Relaxed structures: Pn-3m Cu2O(110) on F-43m LuNiSb(110)

1 cell of Cu2O(110) on 1 of LuNiSb(110), with [001] along [1-10]; the film is strained by +3.4% and +3.4% in the plane and −6.0% along its normal. The learned potential PET-MAD placed the film on the substrate, for up to three pairs of terminations. DFT then relaxed up to 6 Å on each side of the interface, with the rest of the substrate held and the rest of the film rigid, and the same atoms of each slab alone.

The interface (32 Cu, 11 Lu, 11 Ni, 16 O and 11 Sb atoms), relaxed in r2SCAN+rVV10:
81
Lattice="4.3831 0 0 0 6.1986 0 0 0 60.48" pbc="T T F"
Sb 4.383 3.116 7.734
Lu 0 0.015 7.82
Ni 2.192 4.602 7.969
Sb 2.191 0.011 10.01
Ni 0 1.529 10.024
Lu 2.191 3.095 9.999
Sb 0 3.094 12.208
Ni 2.191 4.648 12.203
Lu 0 6.194 12.21
Sb 2.192 0 14.393
Ni 0 1.55 14.393
Lu 2.192 3.099 14.393
Lu 0 0 16.585
Sb 0 3.099 16.585
Ni 2.192 4.649 16.585
Sb 2.192 0 18.776
Ni 0 1.55 18.776
Lu 2.192 3.099 18.776
Lu 0 0 20.968
Sb 0 3.099 20.968
Ni 2.192 4.649 20.968
Sb 2.192 0 23.16
Ni 0 1.55 23.16
Lu 2.192 3.099 23.16
Sb 4.38 3.1 25.329
Ni 2.186 4.666 25.338
Lu 4.375 6.198 25.373
Ni 4.363 1.539 27.512
Lu 2.19 3.124 27.485
Sb 2.167 0.05 27.605
Sb 0.051 3.165 29.583
Ni 2.148 4.646 29.596
Lu 4.301 0.052 29.956
Cu 2.864 3.091 31.403
O 4.157 0.108 32.063
Cu 0.579 1.752 32.504
Cu 0.804 4.814 32.468
O 1.676 3.23 32.842
Cu 3.096 0.123 33.584
Cu 3.088 3.239 34.011
O 2.034 0.172 35.103
Cu 1.004 1.708 35.225
Cu 1.004 4.837 35.225
O 0.012 3.273 35.304
Cu 3.109 0.174 36.607
Cu 3.107 3.273 36.607
O 4.288 0.174 38.017
Cu 0.921 1.72 38.018
O 1.929 3.273 38.017
Cu 0.918 4.825 38.017
Cu 3.107 0.174 39.426
Cu 3.109 3.273 39.426
O 1.929 0.174 40.836
Cu 0.918 1.726 40.836
O 4.288 3.273 40.837
Cu 0.921 4.819 40.837
Cu 3.109 0.174 42.245
Cu 3.107 3.273 42.245
O 4.288 0.174 43.656
Cu 0.921 1.72 43.657
O 1.929 3.273 43.656
Cu 0.918 4.825 43.655
Cu 3.107 0.174 45.064
Cu 3.109 3.273 45.065
O 1.929 0.174 46.475
Cu 0.918 1.726 46.475
O 4.288 3.273 46.475
Cu 0.921 4.819 46.476
Cu 3.109 0.174 47.884
Cu 3.107 3.273 47.884
O 4.322 0.178 49.245
Cu 0.991 1.708 49.281
O 1.996 3.276 49.338
Cu 0.987 4.841 49.278
Cu 2.938 0.171 50.498
Cu 3.211 3.275 50.75
Cu 1.069 1.78 52.029
Cu 1.068 4.768 52.032
O 1.996 0.174 52.141
O 0.049 3.274 52.101
Cu 3.812 0.176 52.732

The strained slab of Pn-3m Cu2O(110) alone (32 Cu and 16 O atoms), relaxed in r2SCAN+rVV10:
48
Lattice="4.3831 0 0 0 6.1986 0 0 0 34.56" pbc="T T F"
Cu 3.809 3.279 6.804
O 1.994 3.272 7.348
O 0.069 0.173 7.431
Cu 1.073 1.676 7.497
Cu 1.077 4.87 7.497
Cu 3.261 0.169 8.815
Cu 2.908 3.263 9.028
O 1.998 0.163 10.185
Cu 0.977 1.723 10.251
O 4.308 3.263 10.272
Cu 0.976 4.803 10.252
Cu 3.106 0.163 11.647
Cu 3.104 3.262 11.647
O 4.285 0.163 13.058
Cu 0.917 1.709 13.059
O 1.926 3.262 13.057
Cu 0.915 4.814 13.057
Cu 3.104 0.163 14.466
Cu 3.106 3.262 14.467
O 1.926 0.163 15.877
Cu 0.915 1.714 15.877
O 4.285 3.262 15.877
Cu 0.917 4.808 15.878
Cu 3.106 0.163 17.286
Cu 3.104 3.262 17.286
O 4.285 0.163 18.696
Cu 0.917 1.709 18.697
O 1.926 3.262 18.696
Cu 0.915 4.814 18.696
Cu 3.104 0.163 20.105
Cu 3.106 3.262 20.105
O 1.926 0.163 21.515
Cu 0.915 1.714 21.515
O 4.285 3.262 21.516
Cu 0.917 4.808 21.516
Cu 3.106 0.163 22.924
Cu 3.104 3.262 22.924
O 4.319 0.167 24.286
Cu 0.988 1.697 24.321
Cu 0.984 4.83 24.318
O 1.992 3.265 24.378
Cu 2.934 0.16 25.539
Cu 3.208 3.264 25.79
Cu 1.066 1.769 27.07
O 0.045 3.263 27.142
Cu 1.065 4.757 27.072
O 1.993 0.163 27.182
Cu 3.808 0.165 27.773
